Relaxed structures from a DFT study of these cases:
- a single Rh adatom on bare monoclinic HfO2(-111)
- a 2-atom Rh cluster on bare monoclinic HfO2(-111)
- a 3-atom Rh cluster on bare monoclinic HfO2(-111)
- a 4-atom Rh cluster on bare monoclinic HfO2(-111)
- a 5-atom Rh cluster on bare monoclinic HfO2(-111)
- a 6-atom Rh cluster on bare monoclinic HfO2(-111)

They can include metastable forms and reference structures, such as a clean host or a free molecule. Learned potentials proposed many of the starting structures, and made any amorphous part.

A slab (Hf36O72Rh5, net moment 3 μB), relaxed in r2SCAN+rVV10 with the first 36 atoms held:
113
Lattice="11.8704 0 0 -4.9449 11.0328 0 0 0 27.3" pbc="T T F"
O 7.924 3.174 2
O 2.319 6.852 2
O -3.286 10.529 2
O 10.59 0.416 2.448
O 4.985 4.093 2.448
O -0.62 7.771 2.448
O 4.385 0.5 2.553
O -1.22 4.177 2.553
O 5.045 7.855 2.553
O 8.164 0.628 2.949
Hf 9.442 2.306 2.904
O 2.559 4.306 2.949
Hf 3.837 5.984 2.904
O -3.046 7.983 2.949
Hf -1.768 9.662 2.904
O 1.771 1.988 3.136
O 8.036 5.665 3.136
O 2.431 9.343 3.136
Hf 3.79 2.556 3.16
Hf -1.815 6.234 3.16
Hf 4.451 9.911 3.16
Hf 6.25 0.095 3.445
Hf 0.579 0.316 3.425
Hf 0.645 3.772 3.445
Hf 6.844 3.994 3.425
Hf 6.91 7.45 3.445
Hf 1.239 7.671 3.425
O 5.826 2.098 3.943
O 0.221 5.776 3.943
O 6.486 9.454 3.943
O -0.571 2.208 4.154
O 5.695 5.886 4.154
O 0.09 9.564 4.154
O 8.513 3.06 4.492
O 2.908 6.738 4.492
O -2.697 10.416 4.492
O 3.736 2.883 5.136
O -1.862 6.58 5.136
O 4.379 10.252 5.108
O 6.625 0.187 5.491
O 1.04 3.858 5.503
O 7.295 7.501 5.5
O 0.228 0.279 5.727
O 6.505 3.948 5.731
O 0.89 7.615 5.736
Hf 5.483 2.021 6.031
Hf -0.116 5.707 6.035
Hf 6.146 9.383 6.048
O 4.223 0.43 6.242
O -1.389 4.113 6.166
O 4.887 7.772 6.233
Hf -0.286 2.241 6.275
Hf 5.98 5.914 6.285
Hf 0.384 9.599 6.284
Hf 8.551 3.543 6.477
O 4.021 5.352 6.542
Hf 2.935 7.221 6.5
Hf -2.677 10.861 6.502
O 9.646 1.7 6.595
O -1.541 9.018 6.571
Hf 8.372 0.079 6.722
Hf 2.775 3.768 6.737
Hf -2.833 7.457 6.75
O 2.411 9.198 7.043
O 1.781 1.824 7.052
O 8.047 5.52 7.068
O -3.954 9.274 7.194
O 7.224 1.933 7.278
O 1.621 5.604 7.299
O 5.099 10.27 7.543
O 4.543 2.925 7.644
O -1.079 6.54 7.666
O -0.2 2.834 8.272
O 5.962 6.19 8.329
O 0.388 10.037 8.317
O 8.84 3.591 8.614
O 3.245 7.26 8.638
O -2.392 10.887 8.661
O 2.44 3.67 8.835
O -3.169 7.372 8.851
O 3.072 11.024 8.851
O 0.098 0.186 9.199
Hf 1.495 1.744 9.251
Hf 7.596 2.014 9.32
Hf 7.733 5.422 9.278
Hf 2.021 5.668 9.35
O 6.2 8.757 9.276
Hf 2.032 9.146 9.37
Hf -3.719 9.349 9.407
Hf 4.495 3.244 9.613
Hf -1.111 6.868 9.634
Hf 5.077 10.614 9.576
O 6.532 3.799 9.745
O 0.899 7.438 9.651
O 5.696 1.474 9.804
Hf 5.055 7.176 9.849
Hf -1.184 3.437 9.86
Hf -0.553 10.831 9.909
O 0.148 5.091 9.955
O 9.453 1.65 10.189
O 3.877 5.273 10.243
O -1.556 8.876 10.237
O 3.297 1.719 10.302
O -2.312 5.327 10.32
O 3.9 9 10.439
O 0.268 2.329 10.802
O 6.692 6.352 10.808
O 1.005 9.982 10.805
Rh 0.231 0.196 11.446
Rh -2.847 9.544 11.819
Rh 7.139 7.936 12.026
Rh 5.339 9.554 12.035
Rh 7.251 9.968 13.553

A slab (Hf36O72Rh5, net moment 5 μB), relaxed in PBEsol with the first 36 atoms held:
113
Lattice="11.8704 0 0 -4.9449 11.0328 0 0 0 27.3" pbc="T T F"
O 7.924 3.174 2
O 2.319 6.852 2
O -3.286 10.529 2
O 10.59 0.416 2.448
O 4.985 4.093 2.448
O -0.62 7.771 2.448
O 4.385 0.5 2.553
O -1.22 4.177 2.553
O 5.045 7.855 2.553
O 8.164 0.628 2.949
Hf 9.442 2.306 2.904
O 2.559 4.306 2.949
Hf 3.837 5.984 2.904
O -3.046 7.983 2.949
Hf -1.768 9.662 2.904
O 1.771 1.988 3.136
O 8.036 5.665 3.136
O 2.431 9.343 3.136
Hf 3.79 2.556 3.16
Hf -1.815 6.234 3.16
Hf 4.451 9.911 3.16
Hf 6.25 0.095 3.445
Hf 0.579 0.316 3.425
Hf 0.645 3.772 3.445
Hf 6.844 3.994 3.425
Hf 6.91 7.45 3.445
Hf 1.239 7.671 3.425
O 5.826 2.098 3.943
O 0.221 5.776 3.943
O 6.486 9.454 3.943
O -0.571 2.208 4.154
O 5.695 5.886 4.154
O 0.09 9.564 4.154
O 8.513 3.06 4.492
O 2.908 6.738 4.492
O -2.697 10.416 4.492
O 3.727 2.914 5.114
O -1.867 6.57 5.136
O 4.403 10.259 5.128
O 6.633 0.157 5.495
O 1.031 3.868 5.496
O 7.301 7.534 5.498
O 0.233 0.268 5.733
O 6.496 3.957 5.718
O 0.896 7.623 5.728
Hf 5.483 2.027 6.039
Hf -0.12 5.694 6.027
Hf 6.147 9.374 6.015
O 4.215 0.413 6.182
O -1.394 4.112 6.195
O 4.867 7.785 6.158
Hf -0.278 2.261 6.285
Hf 5.983 5.917 6.284
Hf 0.371 9.6 6.272
Hf 8.524 3.527 6.5
Hf 2.931 7.224 6.48
Hf -2.675 10.901 6.49
O 9.673 1.677 6.602
O 4.047 5.368 6.629
O -1.581 9.029 6.567
Hf 8.373 0.108 6.74
Hf -2.836 7.437 6.744
Hf 2.783 3.747 6.753
O 1.741 1.849 7.062
O 8.036 5.515 7.064
O 2.415 9.209 7.067
O 7.254 1.919 7.204
O 1.616 5.609 7.288
O -3.989 9.275 7.282
O 4.42 2.808 7.574
O -1.075 6.58 7.649
O 5.174 10.2 7.627
O -0.226 2.798 8.304
O 6.063 6.541 8.27
O 0.356 9.982 8.31
O 8.899 3.599 8.647
O 3.214 7.298 8.6
O -2.369 10.935 8.607
O 8.055 0.039 8.825
O -3.172 7.358 8.847
O 2.474 3.714 8.896
O 6.405 3.851 9.008
Hf 1.382 1.814 9.349
Hf 7.7 5.408 9.3
Hf 1.994 5.735 9.328
Hf 2.091 9.176 9.298
Hf -3.593 9.363 9.318
Hf 7.618 2.074 9.367
O 5.618 1.449 9.516
O 0.243 0.107 9.598
Hf 4.499 3.297 9.614
Hf -1.134 6.939 9.609
Hf 5.162 10.533 9.582
O 0.897 7.536 9.708
Hf 5.033 7.199 9.811
Hf -1.172 3.547 9.915
O 0.102 5.211 9.865
O 6.406 8.81 9.934
Hf -0.607 10.819 9.857
O 9.746 1.54 10.051
O -1.728 8.984 10.238
O -2.323 5.428 10.336
O 3.828 5.446 10.266
O 3.937 9.026 10.295
O 3.214 1.582 10.427
O 0.36 2.642 10.8
O 6.463 6.124 10.804
O 1.074 10.134 10.812
Rh 6.436 1.097 11.525
Rh 5.644 4.453 11.812
Rh 8.984 1.342 11.892
Rh 7.612 3.271 11.914
Rh 4.387 2.388 12.067

A slab (Hf36O72Rh5, net moment 5 μB), relaxed in rev-vdW-DF2 with the first 36 atoms held:
113
Lattice="11.8704 0 0 -4.9449 11.0328 0 0 0 27.3" pbc="T T F"
O 7.924 3.174 2
O 2.319 6.852 2
O -3.286 10.529 2
O 10.59 0.416 2.448
O 4.985 4.093 2.448
O -0.62 7.771 2.448
O 4.385 0.5 2.553
O -1.22 4.177 2.553
O 5.045 7.855 2.553
O 8.164 0.628 2.949
Hf 9.442 2.306 2.904
O 2.559 4.306 2.949
Hf 3.837 5.984 2.904
O -3.046 7.983 2.949
Hf -1.768 9.662 2.904
O 1.771 1.988 3.136
O 8.036 5.665 3.136
O 2.431 9.343 3.136
Hf 3.79 2.556 3.16
Hf -1.815 6.234 3.16
Hf 4.451 9.911 3.16
Hf 6.25 0.095 3.445
Hf 0.579 0.316 3.425
Hf 0.645 3.772 3.445
Hf 6.844 3.994 3.425
Hf 6.91 7.45 3.445
Hf 1.239 7.671 3.425
O 5.826 2.098 3.943
O 0.221 5.776 3.943
O 6.486 9.454 3.943
O -0.571 2.208 4.154
O 5.695 5.886 4.154
O 0.09 9.564 4.154
O 8.513 3.06 4.492
O 2.908 6.738 4.492
O -2.697 10.416 4.492
O 3.725 2.919 5.13
O 4.4 10.266 5.143
O -1.87 6.572 5.15
O 6.639 0.161 5.51
O 1.036 3.869 5.511
O 7.308 7.537 5.512
O 6.492 3.955 5.741
O 0.892 7.621 5.749
O 0.228 0.267 5.755
Hf -0.118 5.697 6.048
Hf 6.148 9.378 6.036
Hf 5.483 2.031 6.062
O 4.212 0.413 6.198
O -1.396 4.111 6.216
O 4.864 7.785 6.171
Hf -0.277 2.262 6.311
Hf 5.983 5.92 6.307
Hf 0.372 9.6 6.294
Hf 8.523 3.522 6.522
Hf 2.93 7.219 6.501
Hf -2.677 10.896 6.512
O 9.671 1.672 6.629
O -1.581 9.024 6.587
O 4.048 5.363 6.653
Hf 8.369 0.1 6.771
Hf 2.783 3.738 6.783
Hf -2.836 7.431 6.771
O 1.741 1.846 7.091
O 8.035 5.512 7.093
O 2.417 9.206 7.093
O 7.245 1.917 7.25
O 1.61 5.602 7.327
O -3.997 9.271 7.321
O 4.424 2.798 7.622
O -1.071 6.572 7.693
O 5.174 10.187 7.673
O 6.056 6.543 8.309
O 0.353 9.978 8.347
O -0.234 2.791 8.35
O 3.218 7.294 8.634
O -2.362 10.93 8.64
O 8.899 3.6 8.687
O 8.05 0.036 8.874
O 2.473 3.705 8.945
O -3.171 7.355 8.89
O 6.397 3.854 9.08
Hf 7.701 5.414 9.35
Hf 1.383 1.813 9.405
Hf 7.614 2.071 9.426
Hf 1.992 5.728 9.378
Hf 2.089 9.172 9.352
Hf -3.596 9.36 9.371
O 0.238 0.109 9.643
O 5.62 1.446 9.592
Hf 5.157 10.532 9.638
Hf 4.495 3.29 9.685
Hf -1.136 6.935 9.67
O 0.896 7.53 9.765
O 0.1 5.2 9.923
Hf 5.032 7.193 9.872
Hf -0.607 10.813 9.912
Hf -1.18 3.539 9.979
O 6.406 8.806 10
O 9.721 1.536 10.129
O 3.825 5.437 10.329
O -1.737 8.981 10.313
O -2.331 5.426 10.415
O 3.929 9.02 10.369
O 3.209 1.569 10.495
O 0.361 2.633 10.87
O 6.476 6.125 10.865
O 1.07 10.117 10.876
Rh 6.479 1.093 11.642
Rh 5.66 4.447 11.931
Rh 9.044 1.329 12.038
Rh 7.663 3.282 12.001
Rh 4.386 2.371 12.175

A slab (Hf36O72Rh5, net moment 3 μB), relaxed in PBEsol with the first 36 atoms held:
113
Lattice="11.8704 0 0 -4.9449 11.0328 0 0 0 27.3" pbc="T T F"
O 7.924 3.174 2
O 2.319 6.852 2
O -3.286 10.529 2
O 10.59 0.416 2.448
O 4.985 4.093 2.448
O -0.62 7.771 2.448
O 4.385 0.5 2.553
O -1.22 4.177 2.553
O 5.045 7.855 2.553
O 8.164 0.628 2.949
Hf 9.442 2.306 2.904
O 2.559 4.306 2.949
Hf 3.837 5.984 2.904
O -3.046 7.983 2.949
Hf -1.768 9.662 2.904
O 1.771 1.988 3.136
O 8.036 5.665 3.136
O 2.431 9.343 3.136
Hf 3.79 2.556 3.16
Hf -1.815 6.234 3.16
Hf 4.451 9.911 3.16
Hf 6.25 0.095 3.445
Hf 0.579 0.316 3.425
Hf 0.645 3.772 3.445
Hf 6.844 3.994 3.425
Hf 6.91 7.45 3.445
Hf 1.239 7.671 3.425
O 5.826 2.098 3.943
O 0.221 5.776 3.943
O 6.486 9.454 3.943
O -0.571 2.208 4.154
O 5.695 5.886 4.154
O 0.09 9.564 4.154
O 8.513 3.06 4.492
O 2.908 6.738 4.492
O -2.697 10.416 4.492
O 3.734 2.881 5.135
O -1.863 6.574 5.136
O 4.376 10.248 5.106
O 6.621 0.189 5.488
O 1.038 3.859 5.502
O 7.294 7.499 5.499
O 0.229 0.277 5.722
O 6.506 3.947 5.728
O 0.892 7.613 5.733
Hf 5.479 2.017 6.024
Hf -0.118 5.703 6.029
Hf 6.143 9.377 6.041
O 4.221 0.427 6.245
O -1.39 4.11 6.169
O 4.883 7.769 6.232
Hf -0.283 2.242 6.271
Hf 5.983 5.916 6.285
Hf 0.386 9.6 6.284
Hf 8.547 3.539 6.475
O 4.022 5.352 6.546
Hf 2.93 7.218 6.5
Hf -2.682 10.855 6.501
O 9.645 1.702 6.59
O -1.54 9.016 6.565
Hf 8.369 0.082 6.718
Hf 2.776 3.77 6.739
Hf -2.831 7.46 6.752
O 2.406 9.198 7.042
O 1.778 1.82 7.051
O 8.046 5.517 7.071
O -3.954 9.269 7.188
O 7.223 1.932 7.274
O 1.624 5.601 7.299
O 5.097 10.281 7.528
O 4.542 2.924 7.638
O -1.075 6.542 7.661
O -0.199 2.826 8.273
O 5.966 6.189 8.331
O 0.379 10.026 8.32
O 8.842 3.588 8.616
O 3.243 7.264 8.644
O -2.403 10.878 8.659
O 2.436 3.661 8.834
O -3.164 7.368 8.848
O 3.061 11.02 8.843
O 0.085 0.181 9.196
Hf 1.503 1.729 9.243
O 6.174 8.754 9.223
Hf 7.59 2.013 9.314
Hf 7.737 5.415 9.268
Hf 2.027 5.664 9.348
Hf 2.017 9.142 9.369
Hf -3.742 9.337 9.41
Hf 4.494 3.239 9.605
Hf -1.109 6.856 9.63
Hf 5.058 10.614 9.559
O 6.531 3.799 9.739
O 0.898 7.424 9.657
O 5.696 1.475 9.814
Hf 5.057 7.185 9.848
Hf -1.185 3.423 9.854
Hf -0.566 10.824 9.916
O 0.151 5.076 9.961
O 9.446 1.643 10.182
O 3.88 5.264 10.233
O 3.299 1.714 10.293
O -2.307 5.316 10.31
O -1.538 8.865 10.252
O 3.892 9.002 10.45
O 0.256 2.282 10.806
O 6.704 6.355 10.814
O 1.003 9.982 10.803
Rh 0.227 0.178 11.387
Rh -2.802 9.584 11.783
Rh 7.174 7.972 11.92
Rh 5.341 9.543 11.979
Rh 7.268 9.94 13.479

A slab (Hf36O72Rh5, net moment 3 μB), relaxed in rev-vdW-DF2 with the first 36 atoms held:
113
Lattice="11.8704 0 0 -4.9449 11.0328 0 0 0 27.3" pbc="T T F"
O 7.924 3.174 2
O 2.319 6.852 2
O -3.286 10.529 2
O 10.59 0.416 2.448
O 4.985 4.093 2.448
O -0.62 7.771 2.448
O 4.385 0.5 2.553
O -1.22 4.177 2.553
O 5.045 7.855 2.553
O 8.164 0.628 2.949
Hf 9.442 2.306 2.904
O 2.559 4.306 2.949
Hf 3.837 5.984 2.904
O -3.046 7.983 2.949
Hf -1.768 9.662 2.904
O 1.771 1.988 3.136
O 8.036 5.665 3.136
O 2.431 9.343 3.136
Hf 3.79 2.556 3.16
Hf -1.815 6.234 3.16
Hf 4.451 9.911 3.16
Hf 6.25 0.095 3.445
Hf 0.579 0.316 3.425
Hf 0.645 3.772 3.445
Hf 6.844 3.994 3.425
Hf 6.91 7.45 3.445
Hf 1.239 7.671 3.425
O 5.826 2.098 3.943
O 0.221 5.776 3.943
O 6.486 9.454 3.943
O -0.571 2.208 4.154
O 5.695 5.886 4.154
O 0.09 9.564 4.154
O 8.513 3.06 4.492
O 2.908 6.738 4.492
O -2.697 10.416 4.492
O 4.375 10.252 5.122
O 3.73 2.881 5.15
O -1.868 6.579 5.151
O 6.627 0.19 5.503
O 1.043 3.86 5.516
O 7.298 7.502 5.513
O 0.226 0.276 5.743
O 6.502 3.944 5.748
O 0.887 7.612 5.754
Hf 5.481 2.019 6.046
Hf -0.119 5.707 6.05
Hf 6.145 9.381 6.062
O -1.394 4.109 6.186
O 4.217 0.426 6.267
Hf -0.283 2.244 6.296
Hf 5.981 5.916 6.308
O 4.881 7.769 6.252
Hf 0.385 9.602 6.309
Hf 8.543 3.533 6.497
Hf 2.927 7.213 6.521
Hf -2.686 10.851 6.524
O 9.645 1.694 6.614
O 4.02 5.347 6.562
O -1.543 9.012 6.592
Hf 8.371 0.071 6.751
Hf 2.773 3.761 6.767
Hf -2.837 7.451 6.783
O 1.776 1.817 7.084
O 8.043 5.514 7.1
O 2.406 9.194 7.071
O -3.964 9.266 7.236
O 7.216 1.923 7.315
O 1.614 5.596 7.336
O 5.104 10.262 7.578
O 4.546 2.916 7.682
O -1.079 6.53 7.703
O -0.211 2.822 8.314
O 5.954 6.18 8.37
O 0.376 10.025 8.363
O 8.84 3.585 8.65
O 3.245 7.256 8.674
O -2.397 10.881 8.703
O 2.437 3.661 8.877
O -3.173 7.361 8.897
O 3.067 11.012 8.894
O 0.088 0.179 9.262
Hf 1.495 1.735 9.297
Hf 7.73 5.412 9.322
O 6.188 8.747 9.323
Hf 7.592 2.006 9.369
Hf 2.02 5.66 9.399
Hf 2.02 9.139 9.425
Hf -3.722 9.337 9.475
Hf 5.065 10.597 9.627
Hf 4.49 3.235 9.665
Hf -1.116 6.851 9.684
O 0.893 7.426 9.706
O 6.528 3.792 9.806
O 5.692 1.463 9.864
Hf -1.191 3.422 9.918
Hf 5.047 7.165 9.91
O 0.147 5.075 10.018
Hf -0.568 10.821 9.976
O 9.442 1.64 10.261
O 3.87 5.265 10.311
O -1.558 8.859 10.302
O 3.289 1.713 10.372
O -2.32 5.31 10.387
O 3.885 8.982 10.515
O 0.269 2.312 10.869
O 6.695 6.341 10.877
O 1.004 9.974 10.873
Rh 0.23 0.174 11.495
Rh -2.811 9.56 11.891
Rh 7.149 7.936 12.069
Rh 5.324 9.545 12.097
Rh 7.264 9.942 13.616

A slab (Hf36O72Rh6), relaxed in r2SCAN+rVV10 with the first 36 atoms held:
114
Lattice="11.8704 0 0 -4.9449 11.0328 0 0 0 27.3" pbc="T T F"
O 7.924 3.174 2
O 2.319 6.852 2
O -3.286 10.529 2
O 10.59 0.416 2.448
O 4.985 4.093 2.448
O -0.62 7.771 2.448
O 4.385 0.5 2.553
O -1.22 4.177 2.553
O 5.045 7.855 2.553
O 8.164 0.628 2.949
Hf 9.442 2.306 2.904
O 2.559 4.306 2.949
Hf 3.837 5.984 2.904
O -3.046 7.983 2.949
Hf -1.768 9.662 2.904
O 1.771 1.988 3.136
O 8.036 5.665 3.136
O 2.431 9.343 3.136
Hf 3.79 2.556 3.16
Hf -1.815 6.234 3.16
Hf 4.451 9.911 3.16
Hf 6.25 0.095 3.445
Hf 0.579 0.316 3.425
Hf 0.645 3.772 3.445
Hf 6.844 3.994 3.425
Hf 6.91 7.45 3.445
Hf 1.239 7.671 3.425
O 5.826 2.098 3.943
O 0.221 5.776 3.943
O 6.486 9.454 3.943
O -0.571 2.208 4.154
O 5.695 5.886 4.154
O 0.09 9.564 4.154
O 8.513 3.06 4.492
O 2.908 6.738 4.492
O -2.697 10.416 4.492
O 3.739 2.908 5.132
O -1.865 6.594 5.119
O 4.397 10.243 5.132
O 6.638 0.183 5.495
O 1.034 3.844 5.498
O 7.295 7.54 5.499
O 0.231 0.268 5.729
O 6.494 3.944 5.739
O 0.885 7.628 5.725
Hf 5.485 2.026 6.02
Hf -0.113 5.707 6.043
Hf 6.147 9.377 6.031
O 4.208 0.43 6.168
O -1.385 4.098 6.176
O 4.88 7.786 6.224
Hf -0.284 2.245 6.272
Hf 5.987 5.927 6.303
Hf 0.37 9.595 6.279
Hf 8.544 3.541 6.483
Hf 2.926 7.205 6.499
Hf -2.672 10.907 6.49
O 9.637 1.675 6.575
O 4.055 5.356 6.603
O -1.559 9.036 6.621
Hf 8.372 0.085 6.731
Hf -2.832 7.426 6.738
Hf 2.76 3.776 6.758
O 8.049 5.513 7.032
O 2.42 9.198 7.043
O 1.755 1.847 7.06
O 1.643 5.604 7.228
O 7.218 1.925 7.278
O -3.99 9.289 7.278
O 4.512 2.851 7.64
O -1.168 6.494 7.613
O 5.189 10.266 7.641
O -0.293 2.693 8.294
O 6.089 6.382 8.313
O 0.443 10.197 8.278
O 8.819 3.586 8.613
O -2.385 10.941 8.614
O 3.284 7.338 8.666
O 8.04 0.005 8.821
O 2.405 3.703 8.844
O -3.164 7.376 8.853
O 0.797 7.537 9.08
Hf 7.611 1.997 9.323
Hf 7.709 5.436 9.324
Hf 2.063 9.124 9.279
Hf -3.612 9.38 9.319
Hf 1.403 1.847 9.356
Hf 2.037 5.751 9.383
Hf 4.508 3.175 9.591
Hf -1.133 6.95 9.6
Hf 5.154 10.649 9.599
O 0.237 0.155 9.678
O 6.525 3.765 9.673
O 0.056 5.163 9.687
O 6.343 8.865 9.815
Hf -0.596 10.856 9.83
O 5.736 1.42 9.9
Hf -1.23 3.493 9.863
O 4.129 5.184 9.9
Hf 5.078 7.209 9.902
O 9.482 1.627 10.219
O -1.755 9.01 10.225
O 3.268 1.668 10.32
O -2.32 5.355 10.327
O 3.911 9.219 10.404
O 0.338 2.715 10.795
O 0.848 9.817 10.817
O 6.72 6.285 10.864
Rh 0.707 5.621 11.699
Rh 3.22 5.505 11.79
Rh 0.883 8.064 11.938
Rh 3.316 7.949 11.978
Rh 5.418 6.511 12.384
Rh 1.992 6.608 13.626

A slab (Hf36O72Rh6, net moment 6 μB), relaxed in r2SCAN+rVV10 with the first 36 atoms held:
114
Lattice="11.8704 0 0 -4.9449 11.0328 0 0 0 27.3" pbc="T T F"
O 7.924 3.174 2
O 2.319 6.852 2
O -3.286 10.529 2
O 10.59 0.416 2.448
O 4.985 4.093 2.448
O -0.62 7.771 2.448
O 4.385 0.5 2.553
O -1.22 4.177 2.553
O 5.045 7.855 2.553
O 8.164 0.628 2.949
Hf 9.442 2.306 2.904
O 2.559 4.306 2.949
Hf 3.837 5.984 2.904
O -3.046 7.983 2.949
Hf -1.768 9.662 2.904
O 1.771 1.988 3.136
O 8.036 5.665 3.136
O 2.431 9.343 3.136
Hf 3.79 2.556 3.16
Hf -1.815 6.234 3.16
Hf 4.451 9.911 3.16
Hf 6.25 0.095 3.445
Hf 0.579 0.316 3.425
Hf 0.645 3.772 3.445
Hf 6.844 3.994 3.425
Hf 6.91 7.45 3.445
Hf 1.239 7.671 3.425
O 5.826 2.098 3.943
O 0.221 5.776 3.943
O 6.486 9.454 3.943
O -0.571 2.208 4.154
O 5.695 5.886 4.154
O 0.09 9.564 4.154
O 8.513 3.06 4.492
O 2.908 6.738 4.492
O -2.697 10.416 4.492
O 3.73 2.86 5.135
O -1.868 6.57 5.13
O 4.379 10.233 5.119
O 6.623 0.184 5.494
O 1.034 3.85 5.499
O 7.292 7.511 5.507
O 0.228 0.272 5.724
O 6.498 3.939 5.728
O 0.889 7.618 5.733
Hf 5.486 2.019 6.032
Hf -0.116 5.701 6.022
Hf 6.145 9.386 6.064
O -1.385 4.107 6.197
O 4.225 0.429 6.277
Hf -0.288 2.232 6.273
Hf 5.978 5.906 6.291
O 4.894 7.769 6.266
Hf 0.38 9.598 6.292
Hf 8.545 3.535 6.478
O 4.014 5.345 6.522
Hf 2.935 7.209 6.485
Hf -2.678 10.867 6.513
O 9.633 1.697 6.558
O -1.55 9.022 6.57
Hf 8.377 0.082 6.733
Hf 2.768 3.755 6.731
Hf -2.839 7.456 6.743
O 2.425 9.19 7.04
O 1.764 1.819 7.062
O 8.041 5.51 7.056
O -3.949 9.293 7.226
O 7.219 1.921 7.286
O 1.616 5.603 7.28
O 4.551 2.946 7.636
O -1.081 6.545 7.631
O 5.132 10.325 7.57
O -0.256 2.713 8.295
O 5.935 6.098 8.347
O 0.397 9.977 8.328
O 8.8 3.567 8.615
O 3.218 7.249 8.615
O -2.405 10.932 8.721
O 2.429 3.673 8.808
O -3.199 7.312 8.82
O 3.067 11.009 8.856
O 6.18 8.722 9.206
Hf 1.415 1.762 9.318
Hf 7.593 1.996 9.333
Hf 7.724 5.406 9.283
Hf 2.016 5.656 9.332
Hf 2.024 9.088 9.304
Hf -3.7 9.298 9.429
O 0.106 0.125 9.463
Hf 4.507 3.301 9.598
Hf -1.108 6.798 9.592
Hf 5.067 10.572 9.619
O 5.655 1.467 9.742
O 0.901 7.41 9.697
O 6.535 3.779 9.826
O 0.126 5.072 9.845
Hf 5.054 7.178 9.846
Hf -1.194 3.413 9.893
Hf -0.583 10.89 9.899
O -1.54 8.799 10.049
O 9.449 1.614 10.219
O 3.871 5.275 10.242
O -2.321 5.289 10.332
O 3.262 1.87 10.389
O 3.836 8.952 10.387
O 0.312 2.493 10.807
O 6.724 6.415 10.816
O 1.094 9.966 10.843
Rh -4.502 10.531 11.683
Rh 7.392 8.027 11.89
Rh -2.318 9.23 11.89
Rh 5.166 9.2 11.989
Rh 2.705 0.723 12.136
Rh -0.17 10.29 12.385

A slab (Hf36O72Rh6, net moment 4 μB), relaxed in r2SCAN+rVV10 with the first 36 atoms held:
114
Lattice="11.8704 0 0 -4.9449 11.0328 0 0 0 27.3" pbc="T T F"
O 7.924 3.174 2
O 2.319 6.852 2
O -3.286 10.529 2
O 10.59 0.416 2.448
O 4.985 4.093 2.448
O -0.62 7.771 2.448
O 4.385 0.5 2.553
O -1.22 4.177 2.553
O 5.045 7.855 2.553
O 8.164 0.628 2.949
Hf 9.442 2.306 2.904
O 2.559 4.306 2.949
Hf 3.837 5.984 2.904
O -3.046 7.983 2.949
Hf -1.768 9.662 2.904
O 1.771 1.988 3.136
O 8.036 5.665 3.136
O 2.431 9.343 3.136
Hf 3.79 2.556 3.16
Hf -1.815 6.234 3.16
Hf 4.451 9.911 3.16
Hf 6.25 0.095 3.445
Hf 0.579 0.316 3.425
Hf 0.645 3.772 3.445
Hf 6.844 3.994 3.425
Hf 6.91 7.45 3.445
Hf 1.239 7.671 3.425
O 5.826 2.098 3.943
O 0.221 5.776 3.943
O 6.486 9.454 3.943
O -0.571 2.208 4.154
O 5.695 5.886 4.154
O 0.09 9.564 4.154
O 8.513 3.06 4.492
O 2.908 6.738 4.492
O -2.697 10.416 4.492
O 3.734 2.875 5.132
O -1.869 6.582 5.133
O 4.396 10.256 5.12
O 6.632 0.184 5.497
O 1.033 3.856 5.494
O 7.297 7.521 5.503
O 0.225 0.273 5.726
O 6.496 3.942 5.728
O 0.885 7.616 5.739
Hf 5.488 2.019 6.033
Hf -0.123 5.701 6.024
Hf 6.153 9.383 6.046
O 4.223 0.43 6.243
O -1.396 4.107 6.174
O 4.889 7.772 6.223
Hf -0.293 2.24 6.274
Hf 5.983 5.913 6.281
Hf 0.384 9.598 6.299
Hf 8.538 3.549 6.492
O 4.023 5.345 6.541
Hf 2.935 7.213 6.485
Hf -2.676 10.876 6.499
O 9.646 1.682 6.599
O -1.553 9.03 6.596
Hf 8.376 0.072 6.734
Hf 2.77 3.762 6.724
Hf -2.842 7.45 6.759
O 1.76 1.833 7.046
O 2.445 9.185 7.025
O 8.024 5.521 7.064
O -3.962 9.295 7.236
O 7.221 1.929 7.279
O 1.609 5.593 7.28
O 4.538 2.922 7.642
O -1.092 6.528 7.643
O 5.12 10.223 7.604
O -0.225 2.799 8.281
O 5.936 6.236 8.32
O 0.459 10.026 8.311
O 8.82 3.573 8.616
O 3.202 7.237 8.608
O -2.36 11.011 8.688
O 2.44 3.674 8.815
O -3.205 7.35 8.841
O 3.075 11.027 8.847
O 0.095 0.182 9.292
Hf 1.446 1.798 9.281
Hf 7.599 2.014 9.323
Hf 1.996 5.658 9.328
Hf 2.065 9.091 9.332
Hf 7.678 5.494 9.37
Hf -3.575 9.382 9.404
O 6.274 8.764 9.521
Hf 4.508 3.286 9.607
Hf -1.109 6.825 9.605
Hf 5.051 10.562 9.608
O 0.909 7.414 9.693
O 5.676 1.486 9.774
O 6.521 3.809 9.768
Hf -1.237 3.448 9.855
O 0.124 5.069 9.885
Hf 5.01 7.125 9.863
O -1.475 8.837 9.909
Hf -0.544 10.881 9.894
O 9.439 1.624 10.22
O 3.862 5.284 10.243
O -2.336 5.31 10.334
O 3.917 8.982 10.338
O 3.271 1.874 10.425
O 0.24 2.445 10.816
O 6.632 6.433 10.814
O 1.113 9.95 10.853
Rh 0.238 0.319 11.441
Rh 6.914 8.877 11.542
Rh -2.41 9.118 11.787
Rh 2.669 0.623 12.103
Rh -0.268 10.27 12.359
Rh -3.903 10.213 13.457
